Relaxed structures: Al0.375Ga0.625N/AlN on AlN(0001)

Each layer is strained to the substrate's lattice, and an alloy is one quasirandom cell.

A superlattice of the two layers (Al32Ga16N48), relaxed in r2SCAN:
96
Lattice="6.204 0 0 -3.102 5.3728 0 0 0 30.361" pbc="T T T"
N -0.002 1.832 0.639
N 3.105 1.793 0.615
N -1.517 4.454 0.639
N 1.517 4.457 0.631
Ga 1.552 0.895 1.28
Ga 4.653 0.892 1.291
Al 0.003 3.583 1.286
Ga 3.099 3.583 1.292
N 1.555 0.897 3.221
N 4.651 0.858 3.243
N 0.036 3.603 3.191
N 3.069 3.599 3.248
Ga 0 1.797 3.869
Ga 3.104 1.791 3.893
Ga -1.545 4.475 3.873
Al 1.547 4.476 3.867
N 0.002 1.754 5.819
N -1.58 4.499 5.828
N 1.582 4.498 5.767
N 3.102 1.789 5.859
Al 1.548 0.898 6.436
Al 4.657 0.89 6.422
Ga 0.007 3.583 6.432
Al 3.096 3.587 6.412
N 1.514 0.914 8.33
N 4.691 0.912 8.319
N 3.099 3.589 8.298
N 0.002 3.545 8.375
Al -0.002 1.788 8.984
Ga 3.105 1.792 8.967
Ga -1.555 4.479 8.992
Ga 1.555 4.482 8.995
N -0.004 1.83 10.887
N 3.105 1.794 10.916
N -1.52 4.457 10.947
N 1.52 4.46 10.943
Ga 1.543 0.9 11.562
Ga 4.659 0.898 11.577
Al 0.002 3.576 11.561
Ga 3.1 3.584 11.587
N 1.549 0.897 13.507
N 4.655 0.858 13.532
N 0.036 3.598 13.466
N 3.069 3.601 13.539
Ga -0.001 1.8 14.165
Ga 3.103 1.79 14.172
Ga -1.541 4.472 14.159
Al 1.543 4.473 14.151
N 0 1.793 16.122
N 3.1 1.789 16.126
N -1.548 4.476 16.118
N 1.546 4.475 16.057
Al 1.55 0.894 16.702
Al 4.652 0.887 16.689
Al 0.005 3.585 16.696
Al 3.095 3.586 16.687
N 1.55 0.894 18.587
N 4.653 0.891 18.579
N 0.002 3.583 18.584
N 3.098 3.584 18.578
Al -0.002 1.79 19.178
Al 3.102 1.791 19.174
Al -1.552 4.476 19.178
Al 1.551 4.477 19.184
N -0.001 1.79 21.066
N 3.102 1.791 21.063
N -1.552 4.476 21.066
N 1.551 4.477 21.069
Al 1.551 0.895 21.66
Al 4.652 0.895 21.662
Al -0.001 3.581 21.662
Al 3.102 3.581 21.662
N 1.551 0.895 23.547
N 4.652 0.895 23.549
N 0 3.581 23.549
N 3.102 3.581 23.549
Al 0 1.79 24.144
Al 3.101 1.79 24.146
Al -1.551 4.477 24.143
Al 1.551 4.477 24.143
N 0 1.79 26.03
N 3.102 1.79 26.034
N -1.551 4.478 26.029
N 1.551 4.477 26.029
Al 1.55 0.894 26.628
Al 4.654 0.894 26.626
Al 0 3.581 26.622
Al 3.102 3.583 26.625
N 1.549 0.894 28.517
N 4.655 0.894 28.513
N 0 3.582 28.505
N 3.102 3.584 28.513
Al -0.001 1.795 29.11
Al 3.103 1.791 29.098
Al -1.548 4.474 29.109
Al 1.548 4.475 29.105
